Relaxed structures: In0.6875Ga0.3125As/InAs on In0.6875Ga0.3125As(001)

Each layer is strained to the substrate's lattice, and an alloy is one quasirandom cell.

A superlattice of the two layers (As48Ga6In42), relaxed in r2SCAN:
96
Lattice="8.4146 0 0 0 8.4146 0 0 0 36.5827" pbc="T T T"
In 0.006 0.006 0.729
Ga 4.205 0.006 0.689
In 0.005 4.203 0.665
In 4.203 4.203 0.659
As 2.226 0.006 2.168
As 6.193 0.016 2.151
As 2.107 4.205 2.204
As 6.309 4.192 2.185
In 6.267 2.108 3.749
In 2.152 6.31 3.737
In 6.27 6.309 3.691
In 2.149 2.108 3.751
As 0 2.096 5.245
As 8.396 6.322 5.196
As 4.236 6.211 5.325
As 4.209 2.212 5.373
Ga 4.229 4.235 6.795
In 8.392 4.231 6.772
In 4.229 8.399 6.771
In 8.387 8.395 6.768
As 2.207 4.307 8.202
As 6.306 0.003 8.349
As 6.206 4.209 8.288
As 2.102 8.318 8.263
Ga 2.142 6.309 9.649
In 2.138 2.113 9.659
Ga 6.268 2.105 9.668
Ga 6.277 6.311 9.658
As 0.003 6.284 10.934
As 8.312 2.128 11.022
As 4.302 2.015 11.147
As 4.21 6.393 11.058
Ga 4.233 8.389 12.535
In 8.396 8.389 12.502
In 4.229 4.228 12.565
In 8.391 4.232 12.556
As 2.198 8.41 13.944
As 6.223 8.384 13.993
As 2.1 4.206 14.07
As 6.313 4.225 14.123
In 2.125 2.067 15.567
In 6.292 2.063 15.582
In 2.125 6.342 15.57
In 6.292 6.341 15.63
As 0.005 2.072 17.108
As 0.017 6.338 17.127
As 4.203 2.093 17.151
As 4.191 6.317 17.17
In 0.006 4.2 18.645
In 0.006 0.003 18.705
In 4.202 0.003 18.717
In 4.202 4.2 18.701
As 2.088 4.202 20.237
As 6.326 4.204 20.226
As 2.1 0.002 20.265
As 6.315 0 20.252
In 2.099 2.108 21.806
In 6.316 2.109 21.796
In 2.099 6.303 21.799
In 6.315 6.304 21.793
As 4.21 2.106 23.349
As 4.209 6.308 23.346
As 8.412 2.104 23.357
As 8.412 6.31 23.354
In 4.208 4.208 24.902
In 8.413 4.208 24.905
In 4.208 8.414 24.903
In 8.413 8.413 24.908
As 2.103 0 26.461
As 6.311 0 26.463
As 2.104 4.207 26.452
As 6.311 4.208 26.454
In 2.1 2.109 28.01
In 6.314 2.109 28.012
In 2.1 6.306 28.01
In 6.314 6.306 28.011
As 0 2.121 29.572
As 4.207 2.112 29.556
As 0 6.294 29.571
As 4.207 6.303 29.555
In -0.001 0 31.097
In 4.208 0 31.091
In 4.208 4.209 31.12
In -0.001 4.209 31.159
As 6.308 -0.001 32.639
As 2.107 8.413 32.636
As 2.125 4.21 32.7
As 6.29 4.209 32.703
In 2.127 2.074 34.216
In 6.288 2.075 34.223
In 2.127 6.341 34.224
In 6.289 6.341 34.227
As 0.004 2.086 35.73
As 0.002 6.33 35.741
As 4.204 1.995 35.813
As 4.206 6.421 35.823
